Relaxed structures from a DFT study of C2H2 adsorbed on hydroxylated monoclinic HfO2(-111), with 2.3 terminal OH and 2.3 bridging OH per nm²

They can include metastable forms and reference structures, such as a clean host or a free molecule. Learned potentials proposed many of the starting structures, and made any amorphous part.

A slab (C2H14Hf36O78), relaxed in r2SCAN+rVV10 with the first 45 atoms held:
130
Lattice="11.8704 0 0 -4.9449 11.0328 0 0 0 32" pbc="T T F"
H 5.751 0.775 5.004
H 0.148 4.439 5
H 6.411 8.122 5.001
O 6.536 0.742 5.556
O 0.933 4.409 5.553
O 7.196 8.091 5.554
H 7.313 2.317 5.789
H 1.708 5.995 5.787
H -3.897 9.674 5.787
O 7.827 3.063 6.194
O 2.221 6.74 6.193
O -3.384 10.418 6.194
O 10.59 0.437 6.717
O 4.985 4.115 6.717
O -0.62 7.793 6.717
O 4.18 0.523 6.891
O -1.425 4.201 6.891
O 4.84 7.878 6.891
O 1.743 1.992 7.309
Hf 9.5 2.307 7.263
O 8.008 5.67 7.308
Hf 3.895 5.984 7.263
O 2.403 9.348 7.307
Hf -1.71 9.662 7.263
Hf 6.26 0.164 7.485
O 8.253 0.694 7.528
Hf 3.756 2.563 7.468
Hf 0.655 3.841 7.484
O 2.648 4.372 7.528
Hf -1.849 6.241 7.467
Hf 6.92 7.519 7.484
O -2.957 8.05 7.527
Hf 4.416 9.918 7.467
Hf 0.508 0.409 7.787
Hf 6.774 4.087 7.787
Hf 1.168 7.764 7.787
O 5.817 2.115 8.188
O 0.213 5.793 8.187
O 6.478 9.47 8.187
O -0.555 2.245 8.378
O 5.71 5.923 8.378
O 0.104 9.6 8.378
O 8.502 3.201 8.729
O 2.897 6.879 8.728
O -2.708 10.556 8.728
O 3.712 2.771 9.434
O -1.922 6.411 9.434
O 4.353 10.12 9.433
O 6.619 0.166 9.803
O 1.003 3.824 9.786
O 7.262 7.496 9.781
O 0.202 0.295 9.938
O 6.468 3.976 9.932
O 0.863 7.648 9.935
Hf 5.498 1.988 10.304
Hf -0.12 5.651 10.298
Hf 6.146 9.326 10.29
Hf 5.985 5.948 10.54
Hf 0.394 9.632 10.542
O 4.236 0.412 10.619
Hf -0.26 2.264 10.569
O 4.876 7.761 10.635
O 9.624 1.69 10.684
O -1.367 4.083 10.664
O 4.004 5.355 10.673
O -1.583 9.031 10.651
Hf -2.693 10.845 10.741
Hf 8.527 3.51 10.759
Hf 2.893 7.162 10.755
Hf 8.362 0.127 10.993
Hf 2.744 3.785 10.984
Hf -2.851 7.475 10.967
O 1.814 1.788 11.318
O 2.425 9.142 11.345
O 8.002 5.468 11.364
O 7.266 1.998 11.534
O 1.601 5.613 11.525
O -3.975 9.305 11.486
O 4.542 3.01 11.848
O -1.045 6.706 11.84
O 5.2 10.353 11.828
O -0.251 2.39 12.59
O 5.949 6.173 12.587
O 0.359 9.858 12.575
O 3.143 7.182 12.925
O -2.401 10.855 12.906
O -3.184 7.333 13.035
O 2.39 3.64 13.079
O 8.856 3.662 13.059
O 3.045 10.992 13.07
Hf 1.488 1.626 13.482
Hf 7.652 5.399 13.524
Hf 2.122 9.04 13.495
O 5.617 1.39 13.721
O 6.242 8.692 13.693
Hf 7.607 1.946 13.83
Hf 4.482 3.205 13.807
Hf 1.919 5.567 13.817
Hf -1.098 6.976 13.804
Hf -3.64 9.262 13.797
Hf 5.15 10.519 13.787
O -0.179 5.082 13.862
O 0.246 0.037 14.013
O 6.48 3.779 13.997
Hf 4.945 7.139 14.036
O 0.884 7.447 14.012
Hf -0.591 10.836 14.034
Hf -1.23 3.322 14.164
O 9.659 1.449 14.302
O 4 5.234 14.392
O -1.567 8.947 14.427
O 3.293 1.641 14.559
O 3.909 8.993 14.569
O -2.568 5.839 14.887
O 0.539 2.616 15.087
O 6.58 6.396 15.124
O 1.075 10.065 15.092
H 0.998 3.367 15.54
H 7.115 7.151 15.501
H 1.598 10.803 15.502
O 7.303 1.337 15.732
O 1.684 4.989 15.741
O 7.92 8.638 15.71
C 9.293 5.14 16.113
C 9.69 3.874 16.152
H 8.066 1.382 16.315
H 2.485 4.967 16.27
H -3.165 8.586 16.26
H 8.916 5.775 16.915
H 9.634 3.408 17.135

A slab (C2H14Hf36O78), relaxed in r2SCAN+rVV10 with the first 45 atoms held:
130
Lattice="11.8704 0 0 -4.9449 11.0328 0 0 0 32" pbc="T T F"
H 5.751 0.775 5.004
H 0.148 4.439 5
H 6.411 8.122 5.001
O 6.536 0.742 5.556
O 0.933 4.409 5.553
O 7.196 8.091 5.554
H 7.313 2.317 5.789
H 1.708 5.995 5.787
H -3.897 9.674 5.787
O 7.827 3.063 6.194
O 2.221 6.74 6.193
O -3.384 10.418 6.194
O 10.59 0.437 6.717
O 4.985 4.115 6.717
O -0.62 7.793 6.717
O 4.18 0.523 6.891
O -1.425 4.201 6.891
O 4.84 7.878 6.891
O 1.743 1.992 7.309
Hf 9.5 2.307 7.263
O 8.008 5.67 7.308
Hf 3.895 5.984 7.263
O 2.403 9.348 7.307
Hf -1.71 9.662 7.263
Hf 6.26 0.164 7.485
O 8.253 0.694 7.528
Hf 3.756 2.563 7.468
Hf 0.655 3.841 7.484
O 2.648 4.372 7.528
Hf -1.849 6.241 7.467
Hf 6.92 7.519 7.484
O -2.957 8.05 7.527
Hf 4.416 9.918 7.467
Hf 0.508 0.409 7.787
Hf 6.774 4.087 7.787
Hf 1.168 7.764 7.787
O 5.817 2.115 8.188
O 0.213 5.793 8.187
O 6.478 9.47 8.187
O -0.555 2.245 8.378
O 5.71 5.923 8.378
O 0.104 9.6 8.378
O 8.502 3.201 8.729
O 2.897 6.879 8.728
O -2.708 10.556 8.728
O 3.699 2.771 9.432
O -1.903 6.46 9.443
O 4.363 10.121 9.432
O 6.613 0.145 9.78
O 1.006 3.836 9.789
O 7.285 7.505 9.799
O 0.206 0.296 9.941
O 6.471 3.98 9.938
O 0.864 7.654 9.943
Hf 5.49 1.976 10.293
Hf -0.127 5.666 10.314
Hf 6.159 9.328 10.294
Hf -0.266 2.282 10.543
Hf 6.001 5.959 10.543
Hf 0.392 9.632 10.547
O 4.221 0.414 10.604
O -1.386 4.089 10.605
O 4.885 7.769 10.604
O 9.63 1.675 10.681
O 4.021 5.363 10.68
Hf 2.907 7.175 10.749
O -1.583 9.036 10.698
Hf 8.511 3.489 10.75
Hf -2.7 10.852 10.751
Hf 8.36 0.115 10.978
Hf 2.754 3.8 10.979
Hf -2.834 7.465 11.025
O 1.768 1.802 11.344
O 8.038 5.467 11.36
O 2.433 9.15 11.352
O 7.232 1.944 11.493
O 1.63 5.632 11.517
O -3.973 9.305 11.524
O 4.549 3.006 11.841
O 5.208 10.342 11.845
O -1.068 6.653 11.896
O -0.268 2.57 12.572
O 5.994 6.238 12.573
O 0.402 9.928 12.568
O 8.801 3.497 12.904
O 3.216 7.21 12.913
O -2.41 10.916 12.915
O 2.429 3.666 13.079
O -3.199 7.33 13.137
O 3.092 11.021 13.078
Hf 1.474 1.697 13.504
Hf 7.743 5.341 13.495
Hf 2.129 9.044 13.508
O 5.598 1.402 13.734
Hf 7.591 1.925 13.801
Hf 4.499 3.215 13.803
O 0.008 5.074 13.835
Hf 1.995 5.611 13.788
O 6.264 8.761 13.811
Hf -3.599 9.312 13.798
Hf 5.15 10.575 13.8
Hf -1.116 6.888 13.911
O 0.231 0.116 13.968
Hf -1.263 3.463 14.044
O 6.507 3.773 13.996
Hf 5.007 7.154 14.028
O 0.921 7.452 13.976
Hf -0.596 10.838 14.031
O -1.54 8.943 14.305
O 9.668 1.568 14.415
O 4.075 5.255 14.395
O 9.502 5.278 14.546
O 3.268 1.678 14.572
O 3.917 9.027 14.575
O 0.419 2.697 15.109
O 6.684 6.373 15.116
O 1.072 10.073 15.094
H 0.951 3.429 15.51
H 7.233 7.059 15.535
H 1.587 10.816 15.506
O 7.302 1.342 15.728
O 1.801 4.99 15.745
O -3.751 8.998 15.806
H 2.643 4.921 16.203
H 8.083 1.313 16.285
H 7.328 9.278 16.27
H 0.404 5.996 16.586
C -0.449 6.656 16.651
C -1.392 7.405 16.699
H -2.236 8.074 16.696

A slab (C2H14Hf36O78), relaxed in r2SCAN+rVV10 with the first 45 atoms held:
130
Lattice="11.8704 0 0 -4.9449 11.0328 0 0 0 32" pbc="T T F"
H 5.751 0.775 5.004
H 0.148 4.439 5
H 6.411 8.122 5.001
O 6.536 0.742 5.556
O 0.933 4.409 5.553
O 7.196 8.091 5.554
H 7.313 2.317 5.789
H 1.708 5.995 5.787
H -3.897 9.674 5.787
O 7.827 3.063 6.194
O 2.221 6.74 6.193
O -3.384 10.418 6.194
O 10.59 0.437 6.717
O 4.985 4.115 6.717
O -0.62 7.793 6.717
O 4.18 0.523 6.891
O -1.425 4.201 6.891
O 4.84 7.878 6.891
O 1.743 1.992 7.309
Hf 9.5 2.307 7.263
O 8.008 5.67 7.308
Hf 3.895 5.984 7.263
O 2.403 9.348 7.307
Hf -1.71 9.662 7.263
Hf 6.26 0.164 7.485
O 8.253 0.694 7.528
Hf 3.756 2.563 7.468
Hf 0.655 3.841 7.484
O 2.648 4.372 7.528
Hf -1.849 6.241 7.467
Hf 6.92 7.519 7.484
O -2.957 8.05 7.527
Hf 4.416 9.918 7.467
Hf 0.508 0.409 7.787
Hf 6.774 4.087 7.787
Hf 1.168 7.764 7.787
O 5.817 2.115 8.188
O 0.213 5.793 8.187
O 6.478 9.47 8.187
O -0.555 2.245 8.378
O 5.71 5.923 8.378
O 0.104 9.6 8.378
O 8.502 3.201 8.729
O 2.897 6.879 8.728
O -2.708 10.556 8.728
O 3.698 2.764 9.436
O -1.906 6.441 9.433
O 4.357 10.12 9.433
O 6.613 0.147 9.788
O 1.007 3.825 9.791
O 7.273 7.502 9.786
O 0.205 0.303 9.94
O 6.47 3.976 9.938
O 0.865 7.653 9.937
Hf 5.492 1.978 10.297
Hf -0.113 5.653 10.294
Hf 6.152 9.332 10.293
Hf 5.996 5.953 10.543
Hf 0.393 9.63 10.546
O 4.227 0.413 10.623
Hf -0.271 2.281 10.57
O -1.381 4.09 10.617
O 4.885 7.767 10.616
O 9.627 1.679 10.684
O 4.019 5.358 10.674
O -1.585 9.038 10.672
Hf -2.7 10.853 10.75
Hf 8.517 3.492 10.753
Hf 2.906 7.17 10.752
Hf 8.36 0.115 10.985
Hf 2.755 3.797 10.987
Hf -2.848 7.477 10.979
O 1.766 1.796 11.359
O 8.036 5.467 11.352
O 2.431 9.144 11.355
O 7.242 1.953 11.504
O 1.628 5.627 11.51
O -3.974 9.311 11.497
O 4.554 3.011 11.844
O -1.05 6.684 11.843
O 5.209 10.356 11.841
O -0.285 2.551 12.607
O 5.983 6.209 12.575
O 0.379 9.875 12.578
O 8.818 3.526 12.945
O 3.2 7.195 12.924
O -2.405 10.876 12.918
O 2.432 3.659 13.084
O -3.183 7.347 13.066
O 3.075 11 13.079
Hf 1.468 1.68 13.507
Hf 7.735 5.36 13.493
Hf 2.133 9.031 13.512
O 5.601 1.387 13.724
O 6.26 8.735 13.741
Hf 7.599 1.919 13.799
Hf 4.501 3.207 13.807
O -0.015 5.065 13.781
Hf 1.984 5.597 13.811
Hf -1.108 6.9 13.802
Hf -3.619 9.281 13.799
Hf 5.153 10.556 13.803
O 0.245 0.088 14.007
O 6.514 3.771 14.004
Hf 5.006 7.138 14.039
O 0.908 7.445 14.01
Hf -0.596 10.824 14.032
Hf -1.27 3.473 14.115
O 9.672 1.526 14.371
O 4.063 5.242 14.413
O -1.548 8.924 14.409
O -2.354 5.387 14.549
O 3.273 1.66 14.568
O 3.925 9.009 14.575
O 0.475 2.699 15.101
O 6.694 6.383 15.105
O 1.081 10.069 15.098
H 0.984 3.46 15.497
H 7.207 7.148 15.483
H 1.596 10.815 15.503
O 7.294 1.357 15.728
O 1.72 4.995 15.742
O 7.97 8.682 15.73
H 8.063 1.388 16.304
H 2.523 4.955 16.268
H -3.1 8.639 16.259
H 8.546 4.56 16.787
C 9.317 3.828 16.87
C 10.185 3.003 16.983
H -0.914 2.276 17.081
